Relaxed structures from a DFT study of Sn on Mo's site at the 1/2⟨111⟩ 71° mixed dislocation in Mo (Im-3m)

They can include metastable forms and reference structures, such as a clean host or a free molecule. Learned potentials proposed many of the starting structures, and made any amorphous part.

The defect in the dipole's cell (Mo608Sn), relaxed in PBEsol with the first 414 atoms held:
609
Lattice="37.2058 0 -0.4518 1.2365 31.0146 0.4354 0 0 8.1315" pbc="T T T"
Mo 25.064 1.937 -0.149
Mo 32.927 1.933 -0.083
Mo 28.993 4.07 -0.117
Mo 36.82 4.25 -0.085
Mo 21.181 4.267 -0.144
Mo 25.13 6.333 -0.12
Mo 32.86 6.316 -0.112
Mo 17.371 6.608 -0.111
Mo 28.992 8.49 -0.117
Mo 36.648 8.634 -0.127
Mo 21.357 8.67 -0.1
Mo 32.789 10.741 -0.128
Mo 25.204 10.775 -0.101
Mo 21.506 13.174 -0.055
Mo 13.905 9.036 0.001
Mo 17.725 11.089 -0.047
Mo 14.124 13.567 0.037
Mo 17.855 15.637 0.018
Mo 10.41 11.468 0.111
Mo 10.399 15.875 0.106
Mo 6.924 9.01 0.228
Mo 6.688 13.537 0.182
Mo 22.271 30.952 0.219
Mo 3.434 6.584 0.337
Mo 3.089 11.046 0.273
Mo 3.693 2.279 0.429
Mo 7.634 4.643 0.438
Mo 38.205 30.953 0.424
Mo 7.77 0.3 0.521
Mo 15.705 0.194 0.643
Mo 11.747 2.535 0.604
Mo 19.779 2.158 0.719
Mo 15.888 4.507 0.737
Mo 11.963 6.821 0.708
Mo 27.685 1.873 0.775
Mo 35.569 2.031 0.842
Mo 31.592 4.093 0.797
Mo 23.794 4.17 0.767
Mo 27.705 6.286 0.785
Mo 35.445 6.386 0.794
Mo 19.969 6.503 0.786
Mo 31.546 8.502 0.784
Mo 23.896 8.584 0.795
Mo 16.336 8.886 0.841
Mo 27.727 10.72 0.792
Mo 35.31 10.815 0.764
Mo 20.198 10.967 0.831
Mo 23.987 13.062 0.827
Mo 16.582 13.432 0.902
Mo 20.321 15.509 0.894
Mo 5.072 28.987 0.946
Mo 9.275 9.206 1.041
Mo 12.848 11.391 0.952
Mo 9.16 13.642 1.036
Mo 12.898 15.846 0.98
Mo 16.654 17.957 0.961
Mo 9.136 18.08 1.014
Mo 20.443 20.052 0.958
Mo 5.331 20.204 1.024
Mo 12.914 20.298 0.997
Mo 16.745 22.435 0.993
Mo 9.094 22.517 1.004
Mo 20.672 24.516 1.003
Mo 5.196 24.632 0.994
Mo 12.935 24.733 1.003
Mo 16.847 26.849 1.021
Mo 9.049 26.926 0.991
Mo 12.955 29.146 1.013
Mo 5.542 11.198 1.137
Mo 5.418 15.718 1.07
Mo 20.862 28.861 1.069
Mo 24.936 30.825 1.146
Mo 6.079 6.699 1.244
Mo 1.978 8.735 1.219
Mo 1.771 13.242 1.159
Mo 2.253 4.361 1.279
Mo 2.436 0.066 1.365
Mo 6.379 2.417 1.367
Mo 10.411 0.344 1.469
Mo 10.405 4.759 1.465
Mo 18.37 0.067 1.57
Mo 22.428 2.039 1.639
Mo 14.434 2.425 1.569
Mo 30.302 1.872 1.702
Mo 26.396 4.1 1.68
Mo 34.199 4.157 1.712
Mo 18.549 4.379 1.656
Mo 30.28 6.28 1.691
Mo 22.553 6.41 1.687
Mo 14.726 6.717 1.691
Mo 26.442 8.519 1.693
Mo 34.1 8.553 1.686
Mo 18.83 8.77 1.719
Mo 30.258 10.707 1.687
Mo 22.694 10.862 1.719
Mo 15.277 11.234 1.798
Mo 19.039 13.299 1.776
Mo 19.135 17.845 1.843
Mo 11.562 9.219 1.891
Mo 11.65 13.653 1.893
Mo 7.902 15.827 1.942
Mo 15.384 15.757 1.855
Mo 11.649 18.09 1.903
Mo 15.437 20.244 1.889
Mo 7.852 20.278 1.916
Mo 19.283 22.349 1.888
Mo 11.648 22.529 1.905
Mo 7.78 24.703 1.9
Mo 15.511 24.686 1.909
Mo 19.46 26.752 1.932
Mo 11.648 26.949 1.905
Mo 7.714 29.086 1.871
Mo 15.577 29.082 1.937
Mo 7.973 11.368 1.982
Mo 4.231 13.387 2.03
Mo 0.83 6.478 2.149
Mo 4.482 8.855 2.097
Mo 0.609 10.919 2.105
Mo 1.02 2.149 2.216
Mo 4.919 4.491 2.198
Mo 8.834 6.815 2.218
Mo 5.109 0.192 2.293
Mo 9.07 2.532 2.331
Mo 13.05 0.301 2.416
Mo 17.114 2.289 2.507
Mo 13.177 4.653 2.495
Mo 25.064 1.937 2.562
Mo 32.927 1.933 2.628
Mo 28.993 4.07 2.593
Mo 36.82 4.25 2.625
Mo 21.181 4.267 2.567
Mo 25.13 6.333 2.59
Mo 32.86 6.316 2.599
Mo 17.371 6.608 2.6
Mo 28.992 8.49 2.594
Mo 36.648 8.634 2.584
Mo 21.357 8.67 2.61
Mo 32.789 10.741 2.583
Mo 25.204 10.775 2.61
Mo 13.905 9.036 2.712
Mo 17.725 11.089 2.663
Mo 21.506 13.174 2.656
Mo 14.124 13.567 2.748
Mo 17.855 15.637 2.729
Mo 10.41 11.467 2.822
Mo 10.399 15.875 2.816
Mo 6.629 18.014 2.839
Mo 14.158 18.044 2.789
Mo 17.947 20.157 2.78
Mo 10.383 20.311 2.812
Mo 6.541 22.465 2.813
Mo 14.199 22.5 2.805
Mo 18.088 24.609 2.811
Mo 10.36 24.739 2.807
Mo 6.441 26.862 2.786
Mo 14.244 26.919 2.819
Mo 10.339 29.147 2.796
Mo 6.924 9.01 2.939
Mo 6.688 13.537 2.893
Mo 18.212 28.98 2.86
Mo 22.271 30.952 2.93
Mo 3.434 6.584 3.047
Mo 3.089 11.046 2.983
Mo 3.693 2.279 3.139
Mo 7.634 4.643 3.148
Mo 38.205 30.953 3.135
Mo 7.77 0.3 3.232
Mo 11.747 2.535 3.315
Mo 15.705 0.194 3.353
Mo 19.779 2.158 3.43
Mo 15.888 4.507 3.448
Mo 11.963 6.821 3.419
Mo 27.685 1.873 3.485
Mo 31.592 4.093 3.508
Mo 23.794 4.17 3.477
Mo 27.705 6.286 3.495
Mo 35.445 6.386 3.505
Mo 19.969 6.503 3.497
Mo 31.546 8.502 3.495
Mo 23.896 8.584 3.505
Mo 27.727 10.72 3.502
Mo 35.31 10.815 3.475
Mo 20.198 10.967 3.542
Mo 23.987 13.062 3.537
Mo 35.569 2.031 3.553
Mo 16.336 8.886 3.552
Mo 16.582 13.432 3.612
Mo 20.321 15.509 3.605
Mo 12.848 11.391 3.662
Mo 9.16 13.642 3.746
Mo 12.898 15.846 3.691
Mo 16.654 17.957 3.672
Mo 9.136 18.08 3.725
Mo 20.443 20.052 3.668
Mo 5.331 20.204 3.735
Mo 12.914 20.298 3.707
Mo 16.745 22.435 3.704
Mo 9.094 22.517 3.714
Mo 20.672 24.516 3.713
Mo 5.196 24.632 3.704
Mo 12.935 24.733 3.714
Mo 16.847 26.849 3.732
Mo 9.049 26.926 3.701
Mo 5.072 28.987 3.657
Mo 12.955 29.146 3.724
Mo 9.274 9.205 3.752
Mo 5.542 11.198 3.848
Mo 5.418 15.718 3.78
Mo 20.862 28.861 3.78
Mo 1.978 8.735 3.929
Mo 1.771 13.242 3.869
Mo 24.936 30.825 3.857
Mo 2.253 4.361 3.99
Mo 6.079 6.699 3.954
Mo 2.436 0.066 4.075
Mo 6.379 2.417 4.078
Mo 10.411 0.344 4.179
Mo 10.405 4.759 4.176
Mo 18.37 0.067 4.28
Mo 22.428 2.039 4.349
Mo 14.434 2.425 4.279
Mo 30.302 1.872 4.413
Mo 26.396 4.1 4.39
Mo 34.199 4.157 4.423
Mo 18.549 4.379 4.367
Mo 30.28 6.28 4.402
Mo 22.553 6.41 4.398
Mo 14.726 6.717 4.402
Mo 26.442 8.519 4.404
Mo 34.1 8.553 4.396
Mo 18.83 8.77 4.429
Mo 30.258 10.707 4.397
Mo 22.694 10.862 4.429
Mo 15.277 11.234 4.509
Mo 19.039 13.299 4.487
Mo 11.562 9.219 4.602
Mo 11.65 13.653 4.603
Mo 15.384 15.757 4.565
Mo 19.135 17.845 4.553
Mo 11.649 18.09 4.613
Mo 15.437 20.244 4.6
Mo 7.852 20.278 4.627
Mo 19.283 22.349 4.599
Mo 11.648 22.529 4.616
Mo 7.78 24.703 4.61
Mo 15.511 24.686 4.619
Mo 19.46 26.752 4.642
Mo 11.648 26.949 4.616
Mo 7.714 29.086 4.581
Mo 15.577 29.082 4.647
Mo 7.973 11.368 4.693
Mo 4.231 13.387 4.741
Mo 7.902 15.827 4.653
Mo 4.482 8.855 4.808
Mo 0.609 10.919 4.816
Mo 1.02 2.149 4.926
Mo 4.919 4.491 4.909
Mo 0.83 6.478 4.86
Mo 8.834 6.815 4.928
Mo 5.109 0.192 5.004
Mo 9.07 2.532 5.041
Mo 13.05 0.301 5.126
Mo 17.114 2.289 5.218
Mo 13.177 4.653 5.205
Mo 25.064 1.937 5.272
Mo 32.927 1.933 5.338
Mo 28.993 4.07 5.304
Mo 36.82 4.25 5.336
Mo 21.181 4.267 5.277
Mo 25.13 6.333 5.301
Mo 32.86 6.316 5.309
Mo 17.371 6.608 5.31
Mo 28.992 8.49 5.304
Mo 36.648 8.634 5.294
Mo 21.357 8.67 5.321
Mo 32.788 10.741 5.293
Mo 25.204 10.775 5.32
Mo 13.905 9.036 5.422
Mo 17.725 11.089 5.374
Mo 21.506 13.174 5.366
Mo 17.855 15.637 5.439
Mo 10.41 11.467 5.532
Mo 14.124 13.567 5.459
Mo 10.399 15.875 5.527
Mo 14.158 18.044 5.5
Mo 17.947 20.157 5.49
Mo 10.383 20.311 5.522
Mo 6.541 22.465 5.524
Mo 14.199 22.5 5.516
Mo 18.088 24.609 5.522
Mo 10.36 24.739 5.518
Mo 6.441 26.862 5.497
Mo 14.244 26.919 5.529
Mo 10.339 29.147 5.507
Mo 6.924 9.01 5.649
Mo 6.688 13.537 5.603
Mo 6.629 18.014 5.55
Mo 18.212 28.98 5.57
Mo 22.271 30.952 5.64
Mo 3.089 11.046 5.694
Mo 3.693 2.279 5.85
Mo 3.434 6.584 5.758
Mo 38.205 30.953 5.845
Mo 7.77 0.3 5.942
Mo 7.634 4.642 5.859
Mo 11.747 2.535 6.025
Mo 15.705 0.194 6.064
Mo 19.779 2.158 6.14
Mo 11.963 6.821 6.129
Mo 27.685 1.873 6.196
Mo 31.592 4.093 6.218
Mo 23.794 4.17 6.188
Mo 15.888 4.507 6.158
Mo 27.705 6.286 6.206
Mo 35.445 6.386 6.215
Mo 19.969 6.503 6.207
Mo 31.546 8.502 6.205
Mo 23.896 8.584 6.216
Mo 27.727 10.72 6.213
Mo 35.31 10.815 6.185
Mo 23.987 13.062 6.248
Mo 35.569 2.031 6.263
Mo 16.336 8.886 6.262
Mo 20.198 10.967 6.252
Mo 16.582 13.432 6.323
Mo 20.321 15.509 6.315
Mo 12.848 11.39 6.373
Mo 12.898 15.846 6.401
Mo 16.654 17.957 6.382
Mo 9.136 18.08 6.435
Mo 20.443 20.052 6.379
Mo 5.331 20.204 6.445
Mo 12.914 20.298 6.418
Mo 16.745 22.435 6.415
Mo 9.094 22.517 6.425
Mo 20.672 24.516 6.424
Mo 5.196 24.632 6.415
Mo 12.935 24.733 6.424
Mo 16.847 26.849 6.442
Mo 9.049 26.926 6.412
Mo 5.072 28.987 6.367
Mo 12.955 29.146 6.434
Mo 9.274 9.206 6.463
Mo 9.16 13.642 6.457
Mo 5.418 15.718 6.491
Mo 20.862 28.861 6.49
Mo 1.978 8.735 6.64
Mo 5.542 11.198 6.558
Mo 1.771 13.242 6.58
Mo 24.936 30.826 6.567
Mo 2.253 4.361 6.7
Mo 6.079 6.699 6.665
Mo 2.436 0.066 6.786
Mo 6.379 2.417 6.789
Mo 10.411 0.344 6.89
Mo 10.405 4.758 6.887
Mo 18.37 0.067 6.991
Mo 14.434 2.425 6.99
Mo 30.302 1.872 7.124
Mo 22.428 2.039 7.06
Mo 26.396 4.1 7.101
Mo 34.199 4.157 7.134
Mo 18.549 4.379 7.078
Mo 30.28 6.28 7.113
Mo 22.553 6.41 7.109
Mo 14.726 6.717 7.113
Mo 26.442 8.519 7.115
Mo 34.1 8.553 7.107
Mo 18.83 8.77 7.14
Mo 30.258 10.707 7.108
Mo 22.694 10.862 7.14
Mo 15.277 11.234 7.22
Mo 19.039 13.299 7.198
Mo 11.562 9.219 7.313
Mo 11.65 13.653 7.314
Mo 15.384 15.757 7.276
Mo 19.135 17.845 7.264
Mo 11.649 18.09 7.324
Mo 15.437 20.244 7.311
Mo 7.852 20.278 7.338
Mo 19.283 22.349 7.31
Mo 11.648 22.529 7.327
Mo 7.78 24.703 7.321
Mo 15.511 24.686 7.33
Mo 11.648 26.949 7.327
Mo 7.714 29.086 7.292
Mo 7.973 11.368 7.404
Mo 7.902 15.827 7.364
Mo 19.46 26.752 7.353
Mo 15.577 29.082 7.358
Mo 4.482 8.855 7.519
Mo 0.609 10.919 7.527
Mo 4.231 13.387 7.452
Mo 1.02 2.149 7.637
Mo 4.919 4.491 7.62
Mo 0.83 6.478 7.571
Mo 8.834 6.815 7.639
Mo 5.109 0.192 7.715
Mo 13.05 0.301 7.837
Mo 9.07 2.532 7.752
Mo 17.114 2.289 7.929
Mo 13.177 4.653 7.916
Mo 14.158 18.044 8.211
Mo 17.947 20.157 8.201
Mo 10.383 20.311 8.233
Mo 6.541 22.465 8.235
Mo 14.199 22.5 8.227
Mo 18.088 24.609 8.233
Mo 10.36 24.739 8.229
Mo 6.441 26.862 8.208
Mo 14.244 26.919 8.24
Mo 10.339 29.147 8.218
Mo 6.629 18.014 8.261
Mo 18.212 28.98 8.281
Mo 36.504 13.106 -0.168
Mo 32.74 15.19 -0.151
Mo 28.991 12.928 -0.114
Mo 25.257 15.26 -0.068
Mo 21.602 17.719 0.011
Mo 25.357 19.782 -0.013
Mo 21.806 22.248 0.07
Mo 25.909 24.303 0.092
Mo 22.091 26.641 0.132
Mo 2.951 15.579 0.202
Mo 26.202 28.598 0.217
Mo 30.217 26.279 0.316
Mo 30.23 30.679 0.318
Mo 34.265 28.603 0.42
Mo 34.564 24.318 0.546
Mo 35.221 15.299 0.721
Mo 35.117 19.802 0.667
Mo 31.505 12.938 0.775
Mo 27.744 15.174 0.809
Mo 31.481 17.365 0.756
Mo 27.783 19.626 0.825
Sn 31.378 21.911 0.782
Mo 24.059 17.584 0.885
Mo 24.303 22.132 0.945
Mo 1.463 22.282 1.027
Mo 24.749 26.514 1.049
Mo 1.183 26.657 0.963
Mo 1.668 17.772 1.087
Mo 28.625 24.22 1.082
Mo 28.888 28.489 1.179
Mo 33.008 26.376 1.345
Mo 32.872 30.72 1.266
Mo 36.95 28.739 1.359
Mo 37.562 19.965 1.525
Mo 37.212 24.434 1.458
Mo 37.693 15.433 1.592
Mo 33.956 17.472 1.619
Mo 33.838 21.968 1.636
Mo 26.481 12.972 1.709
Mo 34.012 13.003 1.661
Mo 30.24 15.142 1.683
Mo 26.52 17.453 1.748
Mo 30.218 19.525 1.683
Mo 22.786 15.381 1.769
Mo 22.915 19.928 1.834
Mo 26.737 21.985 1.787
Mo 3.999 22.384 1.917
Mo 23.268 24.41 1.897
Mo 3.822 26.769 1.874
Mo 4.14 17.906 1.961
Mo 27.452 26.375 2.003
Mo 23.525 28.732 1.991
Mo 27.589 30.721 2.082
Mo 31.57 28.49 2.163
Mo 35.533 30.827 2.205
Mo 31.812 24.218 2.288
Mo 35.72 26.525 2.302
Mo 36.204 22.151 2.428
Mo 36.503 13.11 2.541
Mo 36.414 17.623 2.477
Mo 32.667 19.652 2.523
Mo 28.991 12.927 2.596
Mo 32.739 15.191 2.561
Mo 25.257 15.262 2.642
Mo 28.994 17.362 2.605
Mo 29.101 21.813 2.583
Mo 21.602 17.719 2.721
Mo 25.364 19.785 2.698
Mo 2.416 28.869 2.735
Mo 21.809 22.249 2.779
Mo 25.907 24.304 2.805
Mo 2.608 24.541 2.804
Mo 22.091 26.64 2.842
Mo 2.952 15.579 2.912
Mo 2.833 20.096 2.85
Mo 26.204 28.596 2.929
Mo 30.228 26.268 3.02
Mo 30.229 30.679 3.027
Mo 34.266 28.604 3.129
Mo 34.56 24.318 3.26
Mo 35.223 15.296 3.434
Mo 35.115 19.8 3.384
Mo 31.505 12.939 3.486
Mo 27.741 15.168 3.52
Mo 31.481 17.367 3.471
Mo 27.793 19.632 3.54
Mo 31.392 21.81 3.519
Mo 24.06 17.584 3.595
Mo 24.301 22.13 3.653
Mo 1.474 22.282 3.745
Mo 1.184 26.656 3.674
Mo 1.667 17.772 3.799
Mo 28.676 24.205 3.783
Mo 24.748 26.514 3.759
Mo 28.89 28.493 3.891
Mo 32.871 30.721 3.975
Mo 33.007 26.389 4.051
Mo 36.952 28.739 4.069
Mo 37.559 19.967 4.236
Mo 37.208 24.435 4.17
Mo 37.695 15.433 4.301
Mo 33.95 17.484 4.321
Mo 33.742 21.993 4.31
Mo 26.483 12.975 4.42
Mo 34.011 13 4.37
Mo 30.24 15.144 4.391
Mo 30.23 19.545 4.39
Mo 22.786 15.381 4.479
Mo 26.521 17.448 4.455
Mo 22.911 19.926 4.542
Mo 26.747 21.984 4.481
Mo 3.993 22.384 4.628
Mo 23.267 24.413 4.607
Mo 3.821 26.769 4.584
Mo 4.14 17.906 4.672
Mo 27.464 26.368 4.711
Mo 23.525 28.731 4.702
Mo 27.589 30.721 4.792
Mo 31.569 28.495 4.873
Mo 35.532 30.825 4.917
Mo 31.792 24.244 4.955
Mo 35.721 26.527 5.013
Mo 36.158 22.158 5.136
Mo 36.41 17.623 5.191
Mo 32.673 19.638 5.237
Mo 28.992 12.926 5.308
Mo 36.503 13.109 5.253
Mo 32.741 15.191 5.274
Mo 28.996 17.373 5.321
Mo 29.073 21.786 5.298
Mo 25.255 15.26 5.354
Mo 21.602 17.719 5.432
Mo 25.361 19.782 5.404
Mo 2.415 28.869 5.446
Mo 21.808 22.247 5.489
Mo 25.912 24.303 5.512
Mo 2.607 24.543 5.518
Mo 2.951 15.579 5.624
Mo 2.834 20.096 5.564
Mo 22.091 26.64 5.552
Mo 26.205 28.596 5.638
Mo 30.222 26.28 5.731
Mo 30.23 30.678 5.739
Mo 34.27 28.611 5.839
Mo 34.56 24.323 5.969
Mo 35.224 15.293 6.14
Mo 35.107 19.811 6.085
Mo 31.504 12.939 6.195
Mo 27.743 15.173 6.227
Mo 31.478 17.37 6.175
Mo 27.785 19.618 6.247
Mo 31.362 21.836 6.159
Mo 24.059 17.584 6.304
Mo 24.288 22.132 6.356
Mo 1.183 26.657 6.385
Mo 1.667 17.771 6.508
Mo 1.462 22.282 6.451
Mo 28.682 24.192 6.496
Mo 24.75 26.512 6.47
Mo 28.887 28.49 6.601
Mo 32.873 30.723 6.687
Mo 33.016 26.398 6.76
Mo 36.95 28.739 6.781
Mo 37.556 19.969 6.944
Mo 37.205 24.433 6.879
Mo 37.692 15.434 7.014
Mo 33.954 17.475 7.037
Mo 33.707 21.998 7.008
Mo 26.482 12.974 7.131
Mo 34.012 13.001 7.082
Mo 30.241 15.144 7.103
Mo 30.239 19.561 7.101
Mo 22.785 15.38 7.19
Mo 26.515 17.448 7.168
Mo 26.688 21.971 7.181
Mo 22.911 19.926 7.254
Mo 3.996 22.384 7.339
Mo 23.265 24.413 7.319
Mo 3.821 26.769 7.296
Mo 4.14 17.906 7.383
Mo 27.457 26.373 7.416
Mo 23.526 28.731 7.411
Mo 27.589 30.72 7.503
Mo 31.767 24.288 7.603
Mo 31.569 28.492 7.585
Mo 35.535 30.829 7.628
Mo 35.72 26.524 7.725
Mo 36.168 22.16 7.834
Mo 36.413 17.624 7.897
Mo 32.686 19.62 7.938
Mo 28.989 17.363 8.024
Mo 28.978 21.783 7.978
Mo 2.607 24.54 8.226
Mo 2.416 28.869 8.157
Mo 2.83 20.098 8.271
